Relaxed structures: amorphous Zr59Ta34Ba7 oxide

A learned potential made each cell by melting and quenching, and DFT then relaxed it at 0 K.

A cell of the glass, with its volume free (Ba2O70Ta12Zr19), relaxed in r2SCAN+rVV10:
103
Lattice="11.1193 0 0 0 11.1193 0 0 0 11.1193" pbc="T T T"
O 5.4 10.846 0.108
O 2.974 6.705 0.182
Zr 9.673 0.79 0.29
O 6.31 2.175 0.301
O 3.06 9.39 0.329
O 0.197 10.367 0.519
O 7.809 0.248 0.745
O 9.374 2.724 0.668
Ta 5.113 3.566 0.776
O 1.878 0.919 1.09
O 10.03 8.266 1.34
O 3.333 4.014 1.476
Ta 8.399 4.123 1.534
Zr 1.654 5.346 1.455
O 5.227 7.714 1.458
O 6.471 4.355 1.839
Ta 3.23 7.993 1.79
Zr 5.993 0.411 1.979
O 4.508 1.99 2.06
O 0.897 3.487 2.069
O 8.893 5.761 2.165
O 1.559 8.701 2.328
O 9.966 0.6 2.423
Zr 2.46 2.19 2.403
Zr 0.492 10.379 2.584
O 2.856 6.349 2.689
O 6.648 9.769 2.654
O 7.287 1.609 2.989
O 0.22 5.813 2.996
Zr 9.891 7.281 3.134
Ta 6.004 8.116 3.15
O 9.203 3.41 3.197
O 1.652 0.578 3.58
O 4.051 8.61 3.552
O 7.848 7.625 3.685
O 4.857 0.16 3.92
Zr 11.094 3.874 3.904
O 10.523 9.243 3.864
Ta 8.927 1.375 3.972
O 5.648 6.407 4.259
O 1.943 3.122 4.428
Ba 5.441 2.865 4.563
O 10.68 1.935 4.757
O 8.793 10.911 4.914
O 5.926 8.745 5.192
O 9.743 7.074 5.268
Ta 4.515 10.106 5.339
O 7.956 2.32 5.441
Zr 1.477 1.123 5.549
O 7.96 4.994 5.64
Zr 4.128 6.759 5.648
Zr 7.379 6.901 5.608
O 0.178 4.583 5.743
O 2.594 10.486 5.721
Zr 9.782 9.352 5.804
O 2.14 6.137 5.873
O 4.17 4.721 6.116
O 3.275 1.954 6.151
Zr 2.271 4.037 6.379
O 0.375 8.439 6.361
O 3.622 8.484 6.635
O 5.144 0.014 6.718
Zr 0.183 6.382 6.703
O 0.292 10.969 6.698
Ta 7.915 3.574 6.852
O 5.764 6.484 6.943
O 8.238 8.294 6.909
O 6.064 3.173 7.036
O 0.999 2.27 7.393
Zr 1.854 9.348 7.414
O 9.408 2.772 7.672
O 9.248 10.384 7.654
O 9.742 5.59 7.883
Zr 4.05 1.284 7.99
Zr 10.251 1.054 8.08
Zr 5.129 4.743 8.121
O 3.392 3.406 8.204
O 1.309 4.865 8.162
O 1.419 7.394 8.288
O 7.272 4.796 8.443
O 3.105 10.591 8.598
O 3.76 6.181 8.791
Ta 8.333 9.078 8.755
O 5.705 1.603 8.978
O 6.789 10.088 9.078
Zr 1.551 2.942 9.283
Ta 8.552 5.957 9.282
O 7.293 7.42 9.343
O 9.743 7.667 9.335
O 0.855 9.576 9.407
O 8.602 1.09 9.56
Ta 2.033 6.145 9.564
O 0.188 1.345 9.81
Ba 4.904 8.439 9.811
O 2.92 1.611 9.851
Ta 6.769 0.64 10.177
O 5.124 4.36 10.238
O 9.271 9.83 10.284
Zr 2.079 10.891 10.519
O 1.583 4.482 10.608
Ta 10.777 8.588 10.76
O 8.674 5.051 10.875
O 0.61 6.89 10.882

A cell of the glass, with its volume free (Ba3O66Ta10Zr19), relaxed in r2SCAN+rVV10:
98
Lattice="11.0276 0 0 0 11.0276 0 0 0 11.0276" pbc="T T T"
Zr 4.901 4.554 0.027
O 0.48 5.228 0.097
Zr 4.791 10.59 0.304
O 5.095 6.525 0.413
Zr 10.577 1.394 0.491
O 8.771 4.443 0.54
Zr 9.86 6.55 0.491
O 8.087 7.492 0.729
O 6.951 10.617 0.66
O 0.341 10.732 0.912
O 2.882 9.658 1.011
O 3.581 3.068 1.076
O 0.018 8.09 1.216
Zr 1.696 3.994 1.397
O 5.965 3.804 1.527
Zr 3.703 7.575 1.48
O 8.883 1.622 1.585
O 4.251 0.579 2.137
O 0.194 2.732 2.111
Zr 7.806 3.195 2.133
O 2.504 5.824 2.061
O 4.865 9.105 2.425
O 10.366 5.917 2.51
Zr 4.674 2.585 2.932
Ta 2.986 10.367 2.911
O 4.65 6.651 3.139
O 2.365 8.47 3.101
O 6.6 1.954 3.159
Zr 0.434 7.663 3.186
Ba 8.099 10.701 3.213
O 1.627 0.53 3.311
O 2.408 3.47 3.36
O 8.183 4.488 3.698
Ta 0.478 2.067 3.938
Zr 3.231 5.343 4.011
O 10.778 9.354 4.053
O 4.853 4.117 4.234
O 9.91 1.327 4.332
Ta 9.747 5.275 4.346
Zr 4.914 8.202 4.385
O 10.954 3.902 4.497
O 1.383 6.385 4.597
O 9.781 7.245 4.554
O 3.991 1.536 4.718
O 3.768 9.968 4.7
O 6.355 10.713 5.269
O 6.613 7.994 5.362
O 3.959 6.834 5.559
O 1.175 1.977 5.72
Ta 10.13 8.822 5.805
Ta 4.735 0.204 5.923
O 2.772 4.629 6.033
Ba 6.421 5.356 6.048
O 8.73 10.09 5.975
O 9.224 5.291 6.207
Zr 2.908 2.68 6.314
Zr 2.063 6.557 6.588
O 0.303 10.168 6.55
O 0.23 7.533 6.808
O 2.637 8.572 6.934
O 2.961 0.381 7.028
O 5.035 1.909 6.992
Zr 7.179 9.155 6.996
O 8.82 7.855 7.11
Ba 9.948 1.503 7.204
O 5.114 9.757 7.277
Ta 1.807 10.12 7.721
O 7.168 3.64 7.915
Zr 9.95 6.226 7.892
O 7.458 0.686 8.002
O 2.252 2.687 8.138
O 0.906 5.494 8.064
O 6.134 7.452 8.187
Ta 6.203 2.136 8.513
O 3.178 6.52 8.488
Zr 4.256 8.254 8.459
O 9.706 4.122 8.673
O 7.675 9.282 9.247
O 0.602 10.52 9.164
O 2.718 9.339 9.294
O 4.826 3.106 9.524
O 8.69 6.287 9.547
O 5.748 0.568 9.745
Ta 8.188 4.212 9.735
O 0.078 7.386 9.735
Ta 1.635 6.061 9.787
O 6.505 5.23 9.933
O 9.417 0.68 9.983
Zr 2.854 2.394 9.966
Ta 7.66 11.017 9.977
O 7.482 2.444 10.149
Zr 6.789 7.346 10.265
O 3.344 0.604 10.423
O 5.099 8.775 10.351
O 2.837 4.657 10.468
O 1.057 2.583 10.833
Zr 1.132 9.282 10.768
O 2.369 7.431 10.918

A cell of the glass, with its volume free (Ba2O65Ta10Zr19), relaxed in r2SCAN+rVV10:
96
Lattice="10.8179 0 0 0 10.8179 0 0 0 10.8179" pbc="T T T"
O 8.735 6.603 0.121
O 1.205 8.514 0.173
O 3.111 6.925 0.309
Ta 5.788 9.027 0.269
O 7.602 1.47 0.441
O 10.221 3.755 0.669
O 3.976 9.5 0.69
O 10.28 1.181 0.857
O 6.08 7.01 0.934
Zr 8.75 10.768 1.154
O 9.711 8.9 1.546
Zr 4.334 5.799 1.633
O 6.827 9.769 1.629
O 4.156 1.48 1.664
Ta 2.466 8.309 1.666
O 1.33 2.476 1.778
O 2.471 4.874 1.992
Zr 8.209 5.695 1.978
Zr 10.001 2.729 2.493
O 4.853 4.104 2.541
O 8.271 3.834 2.642
O 10.052 5.994 2.635
Zr 3.09 2.918 2.68
O 1.14 7.441 2.66
O 3.925 7.509 2.699
O 2.118 9.949 2.664
Ba 6.419 2.099 2.891
O 8.872 1.089 3.082
O 7.888 7.119 3.284
Zr 1.134 5.377 3.408
Zr 9.859 7.998 3.416
O 0.095 3.744 3.863
Ba 6.115 8.752 4.144
O 8.758 9.538 4.141
O 2.785 1.276 4.223
O 2.739 3.891 4.494
Ta 1.935 10.292 4.476
O 0.264 0.589 4.582
O 0.554 8.878 4.72
Ta 9.237 0.422 5.019
O 1.698 6.298 5.036
O 3.594 9.49 5.097
O 7.149 0.728 5.151
O 5.534 2.952 5.314
O 9.727 7.089 5.627
O 7.182 5.416 5.838
Zr 2.754 2.457 5.902
O 9.354 2.089 6.019
O 4.257 5.849 5.981
Ta 5.607 4.53 6.432
O 4.252 1.093 6.521
Ta 6.16 1.357 6.625
O 1.148 4.059 6.621
Ta 2.408 5.534 6.597
O 7.093 8.109 6.64
Zr 0.08 8.541 6.729
O 1.717 9.99 6.717
O 9.375 10.171 6.675
Ta 8.269 6.723 6.781
Zr 3.934 9.748 7.124
O 5.911 10.183 7.126
O 1.408 1.566 7.166
O 3.729 3.73 7.187
O 1.401 7.084 7.313
Zr 10.536 2.767 7.482
O 6.434 3.049 7.561
O 7.488 0.902 8.142
O 9.243 8.054 8.084
Zr 7.716 9.623 8.177
O 5.594 5.27 8.27
O 8.25 5.767 8.425
O 3.607 8.301 8.41
Ta 1.347 0.128 8.564
O 2.744 5.532 8.641
O 3.266 0.151 8.66
O 8.967 3.299 8.675
O 0.578 9.191 8.769
O 10.7 1.305 9.065
O 0.561 3.737 9.291
Zr 3.961 3.997 9.277
Zr 2.1 7.355 9.363
O 6.626 8.162 9.47
Zr 7.264 2.452 9.584
O 5.187 2.331 9.734
O 0.151 6.491 9.658
Zr 9.673 4.884 9.858
Zr 6.62 6.058 9.861
O 5.724 10.558 10.02
O 8.747 9.836 10.055
O 2.737 2.797 10.374
Zr 10.032 8.202 10.385
O 1.762 0.554 10.469
Zr 3.959 0.841 10.621
O 7.583 4.384 10.616
Ta 0.788 2.362 10.695
O 4.932 5.024 10.653

A cell of the glass, with its volume free (Ba2O70Ta12Zr19), relaxed in r2SCAN+rVV10:
103
Lattice="11.0635 0 0 0 11.0635 0 0 0 11.0635" pbc="T T T"
O 4.715 9.174 0.023
O 5.38 0.789 0.193
Ta 0.392 2.802 0.208
O 0.924 4.704 0.244
Zr 5.612 7.331 0.153
Zr 2.796 8.577 0.448
O 6.467 3.18 0.547
O 3.683 4.142 0.787
O 7.149 8.545 0.856
Zr 11.011 6.361 1.041
O 1.649 1.658 1.099
O 10.681 10.536 1.138
O 6.138 5.759 1.535
Ta 5.89 1.94 1.781
O 10.543 2.631 1.866
O 4.069 1.699 2.036
O 1.911 6.669 1.965
O 10.095 8 2
O 1.929 9.484 1.991
O 8.338 4.455 2.061
Zr 3.74 5.645 2.122
O 4.379 7.76 2.091
O 7.069 0.659 2.442
Zr 8.159 8.462 2.524
Ta 0.191 9.58 2.673
O 10.749 5.415 2.945
Ta 6.943 5.157 3.228
O 9.246 9.989 3.348
O 6.149 3.274 3.402
Zr 9.781 3.563 3.403
O 2.671 4.653 3.498
O 7.751 6.871 3.621
O 6.726 9.517 3.711
Ba 2.231 1.689 3.757
O 5.119 5.801 3.821
Zr 4.85 8.619 3.906
Zr 1.32 6.011 4.047
Ta 7.973 0.175 4.147
O 8.576 1.976 4.067
O 0.65 8.021 4.05
O 0.72 10.643 4.126
O 3.491 9.817 4.499
O 8.265 4.462 4.627
O 0.205 3.193 4.74
O 3.077 7.108 4.889
O 6.553 0.818 5.367
Zr 1.745 9.14 5.392
Zr 6.963 2.965 5.49
O 5.567 7.752 5.591
Ta 4.467 5.937 5.721
O 9.031 11.045 5.782
O 3.712 1.58 5.872
O 0.565 5.528 5.888
Ba 9.284 7.043 5.903
O 6.25 4.952 6.002
O 3.701 4.359 6.196
O 10.73 9.245 6.193
Ta 0.41 3.7 6.595
O 1.643 10.874 6.724
O 7.306 9.282 6.899
O 10.823 1.838 7.019
O 8.134 2.31 6.95
Ta 10.729 10.88 7.058
Zr 7.422 0.262 7.211
O 1.792 8.138 7.163
Ta 3.786 2.564 7.332
O 5.694 2.899 7.259
O 1.954 3.287 7.497
Ta 5.81 8.302 7.512
O 4.804 6.514 7.598
O 4.373 9.481 7.577
O 7.46 6.636 7.722
O 10.145 4.228 7.811
Zr 6.209 4.869 8.163
O 9.202 0.341 8.332
O 10.24 7.257 8.443
Zr 2.685 10.314 8.482
O 3.543 1.172 8.733
Zr 9.357 2.581 8.655
O 6.323 0.016 8.785
Ta 1.053 7.509 8.794
O 0.353 10.048 8.763
O 4.332 4.242 9.04
O 1.794 5.803 8.967
O 7.637 3.754 9.075
Zr 8.43 7.315 9.425
O 6.354 8.316 9.407
O 2.652 8.49 9.429
O 10.874 1.543 9.908
O 8.74 9.185 9.904
O 2.167 2.935 10.097
O 6.702 5.908 10.057
Ta 2.912 4.712 10.179
Zr 9.966 10.722 10.364
O 9.624 3.507 10.591
Zr 6.638 10.353 10.562
O 2.569 10.652 10.592
O 0.771 7.726 10.796
O 8.228 0.473 10.905
Zr 3.303 1.351 11.034
O 9.201 6.221 11.019
O 3.686 6.502 10.981
Zr 7.89 4.472 11.059

A cell of the glass, with its volume free (Ba2O65Ta10Zr19), relaxed in r2SCAN+rVV10:
96
Lattice="10.7089 0 0 0 10.7089 0 0 0 10.7089" pbc="T T T"
O 8.749 4.466 0.308
O 0.906 4.569 0.418
O 1.226 8.469 0.468
Ta 1.516 6.413 0.608
O 1.847 0.609 0.7
Zr 9.675 8.297 0.735
O 7.761 9.372 0.68
O 5.63 7.32 1.042
O 3.82 9.845 1.246
Zr 7.342 5.958 1.327
O 6.65 3.345 1.468
Zr 5.956 9.768 1.525
O 4.056 4.821 1.621
O 3.993 1.978 1.67
O 9.355 2.342 1.961
Zr 10.176 4.2 1.965
O 10.581 6.571 2.046
O 2.47 6.832 2.198
O 10.229 9.786 2.228
Ta 2.906 0.439 2.381
O 6.745 0.58 2.425
Ta 4.938 3.441 2.421
O 8.322 7.612 2.405
Zr 4.348 6.798 2.717
O 1.103 3.813 2.884
O 8.58 5.158 2.954
O 5.956 5.481 3.088
O 5.369 8.638 3.118
O 2.075 9.549 3.287
Zr 8.053 1.733 3.418
O 1.354 1.218 3.462
O 4.232 0.347 3.846
Ta 9.609 6.976 3.794
Ta 0.38 10.21 3.818
O 6.302 3.01 3.939
O 3.904 3.22 4.054
O 9.189 0.283 4.517
O 8.887 3.177 4.639
Zr 1.886 3.277 4.556
Zr 7.276 4.79 4.604
O 3.899 7.351 4.638
O 10.441 8.489 4.668
O 10.62 5.804 4.852
Zr 4.708 9.225 4.922
O 8.106 6.726 5.045
O 2.468 5.073 5.31
O 6.807 1.101 5.358
Zr 4.865 1.911 5.399
O 6.704 9.232 5.462
O 2.723 1.86 5.901
O 0.462 3.523 5.949
O 0.988 10.381 5.908
O 5.847 5.811 5.97
Ta 8.071 10.622 6.147
O 7.548 3.955 6.421
O 4.254 10.701 6.448
Zr 3.666 6.291 6.455
O 1.803 7.37 6.498
Zr 9.329 3.054 6.727
Ta 0.786 5.427 6.672
Zr 6.978 7.498 6.692
O 4.969 3.183 6.862
O 4.856 8.176 6.865
O 8.82 8.965 6.884
Zr 0.283 8.603 6.965
O 9.189 1.128 7.166
Ta 2.15 0.619 7.25
O 10.26 6.763 7.49
O 6.898 0.047 7.834
O 2.279 5.203 7.776
Zr 6.242 4.394 7.893
O 10.364 4.387 7.998
O 7.647 6.111 7.98
O 1.212 1.854 8.178
O 4.721 5.739 8.218
Zr 5.006 9.899 8.238
O 1.352 9.678 8.354
O 3.397 0.428 8.815
O 8.147 3.619 8.759
O 6.607 8.408 8.787
Zr 9.213 5.676 9.192
O 5.685 2.9 9.434
O 3.944 8.59 9.43
Ba 3.061 3.517 9.637
Ta 7.664 10.025 9.576
O 9.537 9.647 9.722
Zr 5.044 6.883 9.835
O 10.671 6.801 10.097
O 7.927 1.241 10.18
O 6.344 5.232 10.243
O 5.794 10.406 10.207
Ba 10.469 1.465 10.277
O 3.102 6.273 10.312
Zr 2.454 9.712 10.264
Ta 7.26 3.015 10.377
O 8.292 7.001 10.599

A cell of the glass, with its volume free (Ba2O70Ta12Zr19), relaxed in r2SCAN+rVV10:
103
Lattice="11.214 0 0 0 11.214 0 0 0 11.214" pbc="T T T"
O 0.897 3.825 0.183
O 7.594 6.53 0.327
O 4.718 11.026 0.434
O 4.002 3.05 0.631
Zr 11 5.532 0.642
O 7.887 11.114 0.555
O 6.773 2.396 0.794
O 3.189 5.743 0.799
O 9.396 4.012 1.143
Ta 4.079 9.217 1.061
Ba 10.39 1.147 1.306
O 9.977 7.23 1.302
O 5.698 8.437 1.311
O 6.004 4.654 1.381
Zr 6.282 0.56 1.461
Zr 2.948 1.359 1.616
Ta 7.785 3.707 1.946
O 0.558 9.237 1.998
Zr 3.923 4.515 2.138
Zr 6.615 6.739 2.069
O 1.314 0.486 2.379
O 3.056 8.289 2.417
O 0.513 5.357 2.462
O 3.534 10.669 2.479
O 2.32 3.103 2.621
Ta 10.234 8.482 2.665
O 8.913 9.765 2.779
O 4.72 1.671 2.865
O 8.211 2.224 3.009
O 4.945 6.218 2.996
O 7.815 5.296 3.081
O 6.225 10.778 3.231
Zr 1.848 9.882 3.455
O 10.743 2.979 3.675
O 7.321 7.782 3.675
Ta 1.033 4.099 3.773
O 2.873 5.194 3.854
Zr 3.52 7.111 4.102
O 10.137 7.143 4.085
Zr 4.572 0.28 4.363
Zr 7.569 9.813 4.434
O 1.684 7.848 4.556
O 3.89 9.314 4.602
O 11.033 9.436 4.635
O 2.484 0.19 4.78
Zr 9.242 2.166 4.914
Zr 8.336 6.406 4.929
O 8.699 0.108 5.129
O 8.886 4.397 5.208
O 0.666 5.394 5.236
O 7.021 2.563 5.413
O 10.96 1.126 5.507
O 1.662 3.098 5.483
Ta 0.172 7.463 5.661
O 5.834 10.397 5.753
O 4.167 7.183 6.028
O 8.229 8.595 5.955
O 4.261 1.573 6.143
O 6.761 5.759 6.091
Zr 1.651 1.179 6.293
Zr 10.279 10.508 6.386
Ta 7.525 3.933 6.528
O 9.775 6.564 6.503
Ta 4.494 9.149 6.467
Zr 1.669 4.554 6.932
O 3.741 4.56 6.975
O 8.953 2.514 7.053
O 11.144 8.707 7.084
O 1.098 6.53 7.313
O 3.27 10.072 7.409
O 0.61 0.02 7.524
O 5.823 8.304 7.527
Ta 4.318 2.766 7.559
O 5.959 3.873 7.729
Zr 5.095 6.139 7.705
O 2.35 2.439 7.952
O 0.032 4.091 8.037
O 8.655 4.843 8.033
Zr 7.808 8.47 8.033
O 8.989 10.263 7.993
Zr 10.581 6.062 8.323
O 3.517 7.072 8.6
O 6.796 6.582 8.757
Zr 9.332 3.054 8.971
O 9.194 7.34 9.156
O 4.777 2.143 9.256
O 2.307 4.565 9.298
Ba 1.287 9.531 9.308
O 8.319 1.422 9.535
O 10.957 2.092 9.722
O 7.28 9.439 9.668
O 4.744 5.23 9.827
Ta 1.44 2.836 9.934
Ta 8.039 5.823 9.919
Ta 8.58 10.816 9.957
O 7.508 3.996 10.125
O 9.905 5.047 10.099
Ta 2.894 6.223 10.174
O 0.937 6.566 10.309
O 10.28 10.48 10.539
Zr 5.517 3.507 10.602
O 2.131 1.373 10.88
O 3.216 8.329 10.882
